Relaxed structures: P4/nmm PbBrF(001) on Fm-3m Na2Se(111)

6 cells of PbBrF(001) on 5 of Na2Se(111), with [010] along [1-21]; the film is strained by −1.2% and −4.9% in the plane and +5.2% along its normal. The learned potential PET-MAD placed the film on the substrate, for up to three pairs of terminations. DFT then relaxed up to 6 Å on each side of the interface, with the rest of the substrate held and the rest of the film rigid, and the same atoms of each slab alone.

The interface (36 Br, 36 F, 50 Na, 36 Pb and 25 Se atoms), relaxed in r2SCAN+rVV10:
183
Lattice="0 8.2494 0 -11.9069 -4.1247 0 0 0 56" pbc="T T F"
Na -9.521 -2.748 7.024
Na -11.903 1.377 7.024
Na -7.14 1.377 7.024
Na -2.377 1.377 7.024
Na -4.758 5.501 7.024
Se -11.9 -1.374 7.895
Se -7.138 -1.374 7.895
Se -9.519 2.751 7.895
Se -4.756 2.751 7.895
Se -2.375 6.876 7.895
Na -11.897 -4.118 8.917
Na -9.516 0.006 8.917
Na -4.753 0.006 8.917
Na -7.134 4.131 8.917
Na -2.372 4.131 8.917
Na -7.149 -1.378 10.843
Na -9.531 2.747 10.843
Na -4.768 2.747 10.843
Na -0.005 2.747 10.843
Na -2.387 6.872 10.843
Se -9.525 0 11.818
Se -4.763 0 11.818
Se 0 0 11.818
Se -7.144 4.125 11.818
Se -2.381 4.125 11.818
Na -9.525 -2.75 12.791
Na -7.144 1.375 12.791
Na -2.381 1.375 12.791
Na -4.763 5.5 12.791
Na 0 5.5 12.791
Na -9.525 0 14.735
Na -4.763 0 14.735
Na 0 0 14.735
Na -7.144 4.125 14.735
Na -2.381 4.125 14.735
Se -9.525 -2.75 15.707
Se -7.144 1.375 15.707
Se -2.381 1.375 15.707
Se -4.763 5.5 15.707
Se 0 5.5 15.707
Na -7.144 -1.375 16.679
Na -9.525 2.75 16.679
Na -4.763 2.75 16.679
Na 0 2.75 16.679
Na -2.381 6.875 16.679
Na -9.525 -2.75 18.624
Na -7.144 1.375 18.624
Na -2.381 1.375 18.624
Na -4.763 5.5 18.624
Na 0 5.5 18.624
Se -7.144 -1.375 19.596
Se -9.525 2.75 19.596
Se -4.763 2.75 19.596
Se 0 2.75 19.596
Se -2.381 6.875 19.596
Na -9.521 -0.002 20.603
Na -4.762 -0.002 20.603
Na -0.004 -0.002 20.601
Na -7.147 4.123 20.594
Na -2.379 4.123 20.594
Na -11.9 -1.374 22.529
Na -7.139 -1.385 22.53
Na -9.531 2.745 22.529
Na -4.763 2.757 22.526
Na -2.384 6.862 22.53
Se -7.15 4.121 23.537
Se -2.377 4.122 23.536
Se -9.514 -0.007 23.558
Se -4.76 -0.01 23.566
Se -0.009 8.24 23.562
Na -9.53 -2.749 24.411
Na -11.901 1.378 24.427
Na -7.138 1.377 24.379
Na -2.384 1.377 24.37
Na -4.764 5.507 24.453
Br -10.595 -2.287 27.242
Br -6.618 -2.28 27.211
Br -10.608 1.839 27.23
Br -2.67 5.971 27.21
Br -6.631 1.837 27.273
Br -2.663 1.838 27.282
Pb -4.645 -0.244 28.544
Pb -0.677 8.012 28.548
Pb -8.617 -0.233 28.555
Pb -8.613 3.905 28.581
Pb -4.647 3.912 28.605
Pb -0.68 3.908 28.592
F -8.613 -2.29 30.055
F -10.597 -0.227 30.083
F -6.635 -0.23 30.087
F -2.66 -0.231 30.092
F -8.621 1.838 30.055
F -4.648 1.845 30.065
F -0.673 1.842 30.059
F -10.597 3.898 30.087
F -6.635 3.902 30.09
F -2.661 3.904 30.09
F -4.645 5.956 30.064
F -0.68 5.955 30.058
Pb -10.603 -2.289 31.576
Pb -6.634 -2.28 31.585
Pb -10.597 1.837 31.578
Pb -6.63 1.827 31.572
Pb -2.663 1.826 31.574
Pb -2.66 5.97 31.59
Br -8.615 -0.226 32.868
Br -4.646 -0.226 32.868
Br -0.677 -0.226 32.868
Br -8.615 3.899 32.868
Br -4.646 3.899 32.868
Br -0.677 3.899 32.868
Br -10.603 -2.286 35.232
Br -6.634 -2.286 35.232
Br -10.603 1.839 35.232
Br -6.634 1.839 35.232
Br -2.665 1.839 35.232
Br -2.665 5.963 35.232
Pb -8.617 -0.223 36.512
Pb -4.648 -0.223 36.512
Pb -0.679 -0.224 36.512
Pb -8.617 3.901 36.512
Pb -4.648 3.901 36.512
Pb -0.679 3.901 36.512
F -8.616 -2.287 38.01
F -10.599 -0.226 38.037
F -6.63 -0.226 38.037
F -2.661 -0.226 38.037
F -8.616 1.837 38.01
F -4.647 1.837 38.01
F -0.678 1.837 38.01
F -10.599 3.899 38.037
F -6.63 3.899 38.037
F -2.661 3.899 38.037
F -4.647 5.962 38.01
F -0.678 5.962 38.01
Pb -10.6 -2.288 39.532
Pb -6.631 -2.288 39.532
Pb -10.6 1.837 39.532
Pb -6.631 1.837 39.532
Pb -2.662 1.836 39.532
Pb -2.662 5.961 39.532
Br -8.615 -0.226 40.811
Br -4.646 -0.226 40.811
Br -0.677 -0.226 40.811
Br -8.615 3.899 40.811
Br -4.646 3.899 40.811
Br -0.677 3.899 40.811
Br -10.603 -2.286 43.174
Br -6.634 -2.286 43.174
Br -10.603 1.839 43.174
Br -6.634 1.839 43.174
Br -2.665 1.839 43.174
Br -2.665 5.963 43.174
Pb -8.618 -0.221 44.463
Pb -4.649 -0.221 44.463
Pb -0.68 -0.221 44.463
Pb -8.618 3.904 44.463
Pb -4.649 3.904 44.463
Pb -0.68 3.904 44.463
F -8.617 -2.284 45.965
F -10.601 -0.22 45.992
F -6.632 -0.22 45.992
F -2.663 -0.22 45.992
F -8.617 1.841 45.965
F -4.648 1.841 45.965
F -0.679 1.841 45.965
F -10.601 3.905 45.992
F -6.632 3.905 45.992
F -2.663 3.905 45.992
F -4.648 5.966 45.965
F -0.679 5.966 45.965
Pb -10.606 -2.288 47.498
Pb -6.637 -2.288 47.498
Pb -10.606 1.837 47.498
Pb -6.637 1.837 47.498
Pb -2.668 1.837 47.498
Pb -2.668 5.962 47.498
Br -8.618 -0.22 48.859
Br -4.649 -0.22 48.859
Br -0.68 -0.22 48.859
Br -8.618 3.905 48.859
Br -4.649 3.905 48.859
Br -0.68 3.905 48.859

The strained slab of P4/nmm PbBrF(001) alone (36 Br, 36 F and 36 Pb atoms), relaxed in r2SCAN+rVV10:
108
Lattice="0 8.2494 0 -11.9069 -4.1247 0 0 0 35.84" pbc="T T F"
Br -10.599 -2.3 7.115
Br -10.599 1.826 7.113
Br -6.629 1.826 7.115
Br -2.66 1.826 7.115
Br -6.63 5.95 7.115
Br -2.661 5.95 7.115
Pb -8.614 -0.238 8.465
Pb -4.644 -0.238 8.465
Pb -8.614 3.885 8.465
Pb -4.644 3.886 8.466
Pb -0.676 3.888 8.466
Pb -0.676 8.011 8.466
F -8.614 -2.298 9.955
F -10.596 -0.238 9.982
F -6.629 -0.236 9.98
F -2.661 -0.237 9.982
F -8.613 1.826 9.955
F -4.645 1.826 9.955
F -0.674 1.827 9.955
F -10.597 3.889 9.981
F -6.628 3.887 9.981
F -2.659 3.888 9.982
F -4.644 5.951 9.955
F -0.676 5.951 9.955
Pb -10.597 -2.299 11.475
Pb -10.598 1.826 11.474
Pb -6.629 1.825 11.475
Pb -2.66 1.825 11.474
Pb -6.629 5.95 11.474
Pb -2.66 5.95 11.475
Br -8.614 -0.237 12.772
Br -4.645 -0.237 12.772
Br -8.614 3.887 12.772
Br -4.645 3.887 12.772
Br -0.676 3.887 12.772
Br -0.676 8.012 12.772
Br -10.602 -2.297 15.135
Br -6.633 -2.297 15.135
Br -10.602 1.828 15.135
Br -6.633 1.828 15.135
Br -2.664 1.828 15.135
Br -2.664 5.952 15.135
Pb -8.616 -0.235 16.415
Pb -4.647 -0.235 16.415
Pb -0.678 -0.235 16.415
Pb -8.616 3.89 16.415
Pb -4.647 3.89 16.415
Pb -0.678 3.89 16.415
F -8.615 -2.299 17.913
F -10.598 -0.237 17.941
F -6.629 -0.237 17.941
F -2.66 -0.237 17.941
F -8.615 1.826 17.913
F -4.646 1.826 17.913
F -0.677 1.826 17.913
F -10.598 3.888 17.941
F -6.629 3.888 17.941
F -2.66 3.888 17.941
F -4.646 5.951 17.913
F -0.677 5.951 17.913
Pb -10.599 -2.299 19.435
Pb -10.599 1.825 19.435
Pb -6.63 1.825 19.435
Pb -2.661 1.825 19.435
Pb -6.63 5.95 19.435
Pb -2.661 5.95 19.435
Br -8.614 -0.237 20.714
Br -4.645 -0.237 20.714
Br -8.614 3.887 20.714
Br -4.645 3.887 20.714
Br -0.676 3.887 20.714
Br -0.676 8.012 20.714
Br -10.602 -2.297 23.078
Br -6.633 -2.297 23.078
Br -10.602 1.828 23.078
Br -6.633 1.828 23.078
Br -2.664 1.828 23.078
Br -2.664 5.952 23.078
Pb -8.617 -0.232 24.367
Pb -4.648 -0.232 24.367
Pb -0.679 -0.232 24.367
Pb -8.617 3.893 24.367
Pb -4.648 3.893 24.367
Pb -0.679 3.893 24.367
F -8.616 -2.295 25.869
F -10.6 -0.231 25.896
F -6.631 -0.231 25.896
F -2.662 -0.231 25.896
F -8.616 1.83 25.869
F -4.646 1.83 25.869
F -0.678 1.83 25.869
F -10.6 3.893 25.896
F -6.631 3.894 25.896
F -2.662 3.893 25.896
F -4.646 5.955 25.869
F -0.678 5.955 25.869
Pb -10.605 -2.299 27.401
Pb -6.636 -2.299 27.401
Pb -10.605 1.826 27.401
Pb -6.636 1.826 27.401
Pb -2.667 1.826 27.401
Pb -2.667 5.951 27.401
Br -8.617 -0.231 28.763
Br -4.648 -0.231 28.763
Br -0.679 -0.231 28.763
Br -8.617 3.894 28.763
Br -4.648 3.894 28.763
Br -0.679 3.894 28.763
